Relaxed crystal structures

CoSb2O6 (P-31m), relaxed in r2SCAN+U:
{"group": "P-31m", "cell": {"a": 5.193, "c": 4.481}, "sites": [["Co", "1a", 0, 0, 0], ["Sb", "2d", "1/3", "2/3", 0.5], ["O", "6k", 0.3516, 0, 0.263]]}

Co3Sb2O6 (P-1), relaxed in r2SCAN+U:
{"group": "P-1", "cell": {"a": 5.351, "b": 5.253, "c": 7.641, "alpha": 77.11, "beta": 96.15, "gamma": 120.66}, "sites": [["Co", "1a", 0, 0, 0], ["Co", "2i", 0.3238, 0.6477, -0.0003], ["Sb", "2i", 0.6686, 0.8942, 0.3172], ["O", "2i", 0.3717, 0.9434, 0.167], ["O", "2i", 0.9709, 0.2532, 0.1572], ["O", "2i", 0.6657, 0.6417, 0.1573]]}

Co4Sb2O7 (P3m1), relaxed in r2SCAN+U:
{"group": "P3m1", "cell": {"a": 6.218, "c": 5.813}, "sites": [["Co", "1a", 0, 0, 0], ["Co", "3d", 0.1611, 0.8389, 0.4787], ["Sb", "1b", "1/3", "2/3", 0.9827], ["Sb", "1c", "2/3", "1/3", 0.7465], ["O", "1a", 0, 0, 0.6484], ["O", "3d", 0.1696, 0.8304, 0.1424], ["O", "3d", 0.512, 0.488, 0.5701]]}

Co4Sb2O7 (R3m), relaxed in r2SCAN+U:
{"group": "R3m", "cell": {"a": 6.252, "c": 17.283}, "sites": [["Co", "3a", 0, 0, 0], ["Co", "9b", 0.1586, 0.8414, 0.825], ["Sb", "3a", 0, 0, 0.44], ["Sb", "3a", 0, 0, 0.6501], ["O", "3a", 0, 0, 0.882], ["O", "9b", 0.1589, 0.8411, 0.7095], ["O", "9b", 0.1821, 0.8179, 0.1727]]}

Na2Co3Sb2O7 (P3), relaxed in r2SCAN+U:
{"group": "P3", "cell": {"a": 6.212, "c": 6.396}, "sites": [["Co", "3d", 0.1797, 0.3233, 0.125], ["Na", "1a", 0, 0, 0.6047], ["Na", "1c", "2/3", "1/3", 0.3558], ["Sb", "1b", "1/3", "2/3", 0.5718], ["Sb", "1c", "2/3", "1/3", 0.8716], ["O", "1a", 0, 0, -0.0089], ["O", "3d", 0.5351, 0.5024, 0.0403], ["O", "3d", 0.2617, 0.3611, 0.4248]]}

CoO (Pm-3n), relaxed in r2SCAN+U:
{"group": "Pm-3n", "cell": {"a": 5.599}, "sites": [["Co", "6c", 0.25, 0, 0.5], ["O", "6d", 0.25, 0.5, 0]]}
